Relaxed structures from a DFT study of SiH2Cl2 adsorbed on bare Mo(110)

They can include metastable forms and reference structures, such as a clean host or a free molecule. Learned potentials proposed many of the starting structures, and made any amorphous part.

A slab (Cl2H2Mo64Si), relaxed in r2SCAN+rVV10 with the first 32 atoms held:
69
Lattice="10.8912 0 0 -3.6304 10.2683 0 0 0 28" pbc="T T F"
Mo 0.908 1.284 5
Mo 3.63 1.284 5
Mo 6.353 1.284 5
Mo 9.076 1.284 5
Mo 0 3.851 5
Mo 2.723 3.851 5
Mo 5.446 3.851 5
Mo 8.168 3.851 5
Mo -0.908 6.418 5
Mo 1.815 6.418 5
Mo 4.538 6.418 5
Mo 7.261 6.418 5
Mo -1.815 8.985 5
Mo 0.908 8.985 5
Mo 3.63 8.985 5
Mo 6.353 8.985 5
Mo 0 0 7.223
Mo 2.723 0 7.223
Mo 5.446 0 7.223
Mo 8.168 0 7.223
Mo -0.908 2.567 7.223
Mo 1.815 2.567 7.223
Mo 4.538 2.567 7.223
Mo 7.261 2.567 7.223
Mo -1.815 5.134 7.223
Mo 0.908 5.134 7.223
Mo 3.63 5.134 7.223
Mo 6.353 5.134 7.223
Mo -2.723 7.701 7.223
Mo 0 7.701 7.223
Mo 2.723 7.701 7.223
Mo 5.446 7.701 7.223
Mo 0.903 1.257 9.43
Mo -0.001 3.831 9.447
Mo -0.906 6.416 9.448
Mo 1.83 6.425 9.447
Mo -1.811 8.975 9.446
Mo 3.627 1.286 9.46
Mo 6.357 1.283 9.453
Mo 9.074 1.287 9.46
Mo 2.714 3.866 9.461
Mo 5.439 3.856 9.463
Mo 8.168 3.852 9.452
Mo 4.546 6.421 9.452
Mo 7.26 6.416 9.455
Mo 0.905 8.983 9.45
Mo 3.632 8.987 9.46
Mo 6.349 8.978 9.462
Mo -0.002 0.014 11.578
Mo 8.178 0.009 11.598
Mo 1.81 2.537 11.644
Mo 4.577 2.541 11.6
Mo -0.905 2.568 11.598
Mo 7.261 2.563 11.596
Mo 6.369 5.129 11.582
Mo 9.045 5.139 11.588
Mo 0.851 5.199 11.614
Mo -2.708 7.714 11.582
Mo -0.01 7.728 11.603
Mo 2.735 7.709 11.572
Mo 5.46 7.71 11.584
Mo -0.888 10.244 11.61
Mo 1.848 10.255 11.586
Mo 3.644 5.146 11.659
H 3.076 1.626 12.717
H 0.863 5.383 13.46
Si 1.604 3.912 13.663
Cl 3.562 4.818 14.222
Cl 0.817 3.524 15.53

A slab (Cl2H2Mo64Si), relaxed in r2SCAN+rVV10 with the first 32 atoms held:
69
Lattice="10.8912 0 0 -3.6304 10.2683 0 0 0 28" pbc="T T F"
Mo 0.908 1.284 5
Mo 3.63 1.284 5
Mo 6.353 1.284 5
Mo 9.076 1.284 5
Mo 0 3.851 5
Mo 2.723 3.851 5
Mo 5.446 3.851 5
Mo 8.168 3.851 5
Mo -0.908 6.418 5
Mo 1.815 6.418 5
Mo 4.538 6.418 5
Mo 7.261 6.418 5
Mo -1.815 8.985 5
Mo 0.908 8.985 5
Mo 3.63 8.985 5
Mo 6.353 8.985 5
Mo 0 0 7.223
Mo 2.723 0 7.223
Mo 5.446 0 7.223
Mo 8.168 0 7.223
Mo -0.908 2.567 7.223
Mo 1.815 2.567 7.223
Mo 4.538 2.567 7.223
Mo 7.261 2.567 7.223
Mo -1.815 5.134 7.223
Mo 0.908 5.134 7.223
Mo 3.63 5.134 7.223
Mo 6.353 5.134 7.223
Mo -2.723 7.701 7.223
Mo 0 7.701 7.223
Mo 2.723 7.701 7.223
Mo 5.446 7.701 7.223
Mo 0.889 1.251 9.431
Mo 6.338 1.294 9.446
Mo 2.72 3.852 9.437
Mo 8.166 3.855 9.438
Mo 4.562 6.446 9.431
Mo 7.272 6.417 9.445
Mo -1.811 8.974 9.446
Mo 0.902 8.985 9.437
Mo 6.368 8.974 9.417
Mo 3.621 1.291 9.467
Mo 9.07 1.28 9.468
Mo 0.005 3.826 9.469
Mo 5.435 3.857 9.467
Mo -0.887 6.403 9.459
Mo 1.84 6.421 9.468
Mo 3.632 8.992 9.469
Mo 5.443 0.031 11.591
Mo 8.149 0.013 11.557
Mo 1.805 2.482 11.642
Mo 7.231 2.559 11.591
Mo 9.903 2.607 11.613
Mo -1.808 5.131 11.603
Mo 6.448 5.076 11.594
Mo 3.706 5.171 11.645
Mo 0.005 7.696 11.604
Mo 5.485 7.681 11.569
Mo 8.157 7.709 11.58
Mo 2.658 7.763 11.613
Mo -3.6 10.238 11.569
Mo -0.821 10.198 11.594
Mo 4.504 2.59 11.666
Mo 0.881 5.153 11.693
Si 2.439 4.049 13.427
Cl 0.263 1.551 13.501
H 1.015 5.056 13.521
Cl 4.071 6.942 13.502
H 2.563 3.956 14.906

A slab (Cl2H2Mo64Si), relaxed in rev-vdW-DF2 with the first 32 atoms held:
69
Lattice="10.9054 0 0 -3.6351 10.2817 0 0 0 28.0364" pbc="T T F"
Mo 0.909 1.286 5.007
Mo 3.635 1.286 5.007
Mo 6.361 1.286 5.007
Mo 9.088 1.286 5.007
Mo 0 3.856 5.007
Mo 2.727 3.856 5.007
Mo 5.453 3.856 5.007
Mo 8.179 3.856 5.007
Mo -0.909 6.426 5.007
Mo 1.817 6.426 5.007
Mo 4.544 6.426 5.007
Mo 7.27 6.426 5.007
Mo -1.817 8.997 5.007
Mo 0.909 8.997 5.007
Mo 3.635 8.997 5.007
Mo 6.361 8.997 5.007
Mo 0 0 7.232
Mo 2.727 0 7.232
Mo 5.453 0 7.232
Mo 8.179 0 7.232
Mo -0.909 2.57 7.232
Mo 1.817 2.57 7.232
Mo 4.544 2.57 7.232
Mo 7.27 2.57 7.232
Mo -1.817 5.141 7.232
Mo 0.909 5.141 7.232
Mo 3.635 5.141 7.232
Mo 6.361 5.141 7.232
Mo -2.727 7.711 7.232
Mo 0 7.711 7.232
Mo 2.727 7.711 7.232
Mo 5.453 7.711 7.232
Mo 9.096 1.279 9.438
Mo 0.006 3.876 9.446
Mo 3.618 8.983 9.445
Mo 0.901 1.293 9.476
Mo 3.638 1.283 9.462
Mo 6.365 1.283 9.471
Mo 2.73 3.85 9.477
Mo 5.455 3.854 9.466
Mo 8.182 3.853 9.471
Mo -0.911 6.429 9.463
Mo 1.817 6.426 9.476
Mo 4.55 6.424 9.477
Mo 7.273 6.424 9.462
Mo -1.827 9.003 9.464
Mo 0.905 8.998 9.463
Mo 6.352 9.001 9.476
Mo 5.432 0.012 11.607
Mo -0.914 2.596 11.649
Mo 1.84 2.575 11.59
Mo 4.553 2.574 11.613
Mo 7.244 2.589 11.623
Mo 0.904 5.146 11.592
Mo 3.636 5.14 11.607
Mo 6.361 5.131 11.613
Mo 9.07 5.156 11.607
Mo -2.714 7.684 11.597
Mo -0.001 7.712 11.601
Mo 2.719 7.714 11.592
Mo 5.456 7.689 11.59
Mo -0.879 10.279 11.597
Mo 4.517 10.278 11.649
Mo -3.577 10.24 11.661
H -0.624 2.549 13.454
H 4.659 10.018 13.453
Si 9.198 1.207 13.573
Cl -3.566 10.232 14.246
Cl 8.409 1.764 15.411

A slab (Cl2H2Mo64Si), relaxed in vdW-DF2 with the first 32 atoms held:
69
Lattice="11.1831 0 0 -3.7277 10.5435 0 0 0 28.7504" pbc="T T F"
Mo 0.932 1.318 5.134
Mo 3.727 1.318 5.134
Mo 6.523 1.318 5.134
Mo 9.319 1.318 5.134
Mo 0 3.954 5.134
Mo 2.796 3.954 5.134
Mo 5.592 3.954 5.134
Mo 8.387 3.954 5.134
Mo -0.932 6.59 5.134
Mo 1.864 6.59 5.134
Mo 4.66 6.59 5.134
Mo 7.456 6.59 5.134
Mo -1.864 9.226 5.134
Mo 0.932 9.226 5.134
Mo 3.727 9.226 5.134
Mo 6.523 9.226 5.134
Mo 0 0 7.417
Mo 2.796 0 7.417
Mo 5.592 0 7.417
Mo 8.387 0 7.417
Mo -0.932 2.636 7.417
Mo 1.864 2.636 7.417
Mo 4.66 2.636 7.417
Mo 7.456 2.636 7.417
Mo -1.864 5.272 7.417
Mo 0.932 5.272 7.417
Mo 3.727 5.272 7.417
Mo 6.523 5.272 7.417
Mo -2.796 7.907 7.417
Mo 0 7.907 7.417
Mo 2.796 7.907 7.417
Mo 5.592 7.907 7.417
Mo 0.92 1.325 9.727
Mo 3.731 1.315 9.704
Mo 6.53 1.314 9.717
Mo 9.328 1.312 9.692
Mo 2.799 3.948 9.72
Mo 8.393 3.949 9.716
Mo 0.005 3.973 9.69
Mo 5.591 3.954 9.707
Mo -0.933 6.591 9.707
Mo 1.864 6.59 9.72
Mo 4.666 6.589 9.72
Mo 7.459 6.588 9.705
Mo -1.872 9.231 9.705
Mo 0.93 9.226 9.707
Mo 3.712 9.215 9.69
Mo 6.513 9.234 9.728
Mo 5.579 0.009 11.902
Mo 1.884 2.646 11.882
Mo 4.667 2.639 11.909
Mo 7.412 2.666 11.908
Mo 0.93 5.277 11.887
Mo 3.729 5.271 11.903
Mo 6.522 5.263 11.909
Mo 9.306 5.281 11.902
Mo -2.782 7.878 11.892
Mo -0.001 7.908 11.897
Mo 2.79 7.908 11.887
Mo 5.589 7.885 11.883
Mo -0.9 10.54 11.892
Mo 8.359 0.004 11.965
Mo 10.238 2.661 11.965
Mo -3.646 10.485 11.958
H -0.737 2.589 13.814
H 4.769 10.373 13.814
Si 9.409 1.253 13.941
Cl 11.171 0.008 14.692
Cl 8.522 1.88 15.745

A slab (Cl2H2Mo64Si), relaxed in rev-vdW-DF2 with the first 32 atoms held:
69
Lattice="10.9054 0 0 -3.6351 10.2817 0 0 0 28.0364" pbc="T T F"
Mo 0.909 1.286 5.007
Mo 3.635 1.286 5.007
Mo 6.361 1.286 5.007
Mo 9.088 1.286 5.007
Mo 0 3.856 5.007
Mo 2.727 3.856 5.007
Mo 5.453 3.856 5.007
Mo 8.179 3.856 5.007
Mo -0.909 6.426 5.007
Mo 1.817 6.426 5.007
Mo 4.544 6.426 5.007
Mo 7.27 6.426 5.007
Mo -1.817 8.997 5.007
Mo 0.909 8.997 5.007
Mo 3.635 8.997 5.007
Mo 6.361 8.997 5.007
Mo 0 0 7.232
Mo 2.727 0 7.232
Mo 5.453 0 7.232
Mo 8.179 0 7.232
Mo -0.909 2.57 7.232
Mo 1.817 2.57 7.232
Mo 4.544 2.57 7.232
Mo 7.27 2.57 7.232
Mo -1.817 5.141 7.232
Mo 0.909 5.141 7.232
Mo 3.635 5.141 7.232
Mo 6.361 5.141 7.232
Mo -2.727 7.711 7.232
Mo 0 7.711 7.232
Mo 2.727 7.711 7.232
Mo 5.453 7.711 7.232
Mo -0.004 3.839 9.446
Mo 5.471 3.874 9.443
Mo 7.268 6.438 9.447
Mo -1.825 8.961 9.423
Mo 0.907 1.268 9.464
Mo 3.618 1.294 9.452
Mo 6.345 1.299 9.489
Mo 9.083 1.288 9.457
Mo 2.739 3.858 9.478
Mo 8.174 3.858 9.473
Mo -0.901 6.415 9.468
Mo 1.815 6.424 9.473
Mo 4.539 6.44 9.477
Mo 0.915 8.998 9.474
Mo 3.629 9.022 9.453
Mo 6.358 8.999 9.474
Mo 8.154 0.002 11.603
Mo 10.885 0.012 11.597
Mo 7.362 2.522 11.646
Mo 9.983 2.579 11.616
Mo -1.783 5.144 11.58
Mo 3.649 5.141 11.61
Mo 6.322 5.168 11.616
Mo -2.728 7.719 11.585
Mo 5.467 7.699 11.594
Mo -0.067 7.757 11.614
Mo 2.689 7.756 11.642
Mo -0.927 10.226 11.587
Mo 1.808 10.255 11.645
Mo 1.742 2.609 11.675
Mo 4.585 2.634 11.665
Mo 0.891 5.175 11.653
Si 3.183 1.508 13.458
H 1.794 2.546 13.519
Cl 6.122 3.517 13.55
Cl 2.373 6.057 13.558
H 3.397 1.512 14.941

A slab (Cl2H2Mo64Si), relaxed in vdW-DF2 with the first 32 atoms held:
69
Lattice="11.1831 0 0 -3.7277 10.5435 0 0 0 28.7504" pbc="T T F"
Mo 0.932 1.318 5.134
Mo 3.727 1.318 5.134
Mo 6.523 1.318 5.134
Mo 9.319 1.318 5.134
Mo 0 3.954 5.134
Mo 2.796 3.954 5.134
Mo 5.592 3.954 5.134
Mo 8.387 3.954 5.134
Mo -0.932 6.59 5.134
Mo 1.864 6.59 5.134
Mo 4.66 6.59 5.134
Mo 7.456 6.59 5.134
Mo -1.864 9.226 5.134
Mo 0.932 9.226 5.134
Mo 3.727 9.226 5.134
Mo 6.523 9.226 5.134
Mo 0 0 7.417
Mo 2.796 0 7.417
Mo 5.592 0 7.417
Mo 8.387 0 7.417
Mo -0.932 2.636 7.417
Mo 1.864 2.636 7.417
Mo 4.66 2.636 7.417
Mo 7.456 2.636 7.417
Mo -1.864 5.272 7.417
Mo 0.932 5.272 7.417
Mo 3.727 5.272 7.417
Mo 6.523 5.272 7.417
Mo -2.796 7.907 7.417
Mo 0 7.907 7.417
Mo 2.796 7.907 7.417
Mo 5.592 7.907 7.417
Mo 0.932 1.3 9.712
Mo 3.71 1.332 9.711
Mo 6.508 1.334 9.732
Mo 9.312 1.322 9.696
Mo -0.002 3.937 9.689
Mo 2.808 3.957 9.726
Mo 5.614 3.972 9.688
Mo 8.381 3.955 9.718
Mo -0.925 6.578 9.71
Mo 1.861 6.588 9.722
Mo 4.654 6.602 9.72
Mo 7.45 6.599 9.692
Mo -1.871 9.189 9.662
Mo 0.934 9.228 9.716
Mo 3.721 9.249 9.697
Mo 6.52 9.228 9.717
Mo 8.362 0.01 11.898
Mo 11.159 0.009 11.886
Mo 7.548 2.58 11.942
Mo 10.233 2.642 11.909
Mo -1.818 5.281 11.869
Mo 3.758 5.261 11.903
Mo 6.474 5.316 11.917
Mo -2.793 7.919 11.883
Mo 5.616 7.895 11.888
Mo -0.077 7.965 11.908
Mo 2.757 7.97 11.942
Mo -0.945 10.484 11.906
Mo 1.869 10.497 11.931
Mo 1.766 2.687 11.976
Mo 4.684 2.701 11.972
Mo 0.903 5.302 11.952
Si 3.228 1.561 13.797
H 1.88 2.579 13.853
Cl 2.463 6.192 13.942
Cl 6.341 3.611 13.955
H 3.459 1.558 15.267
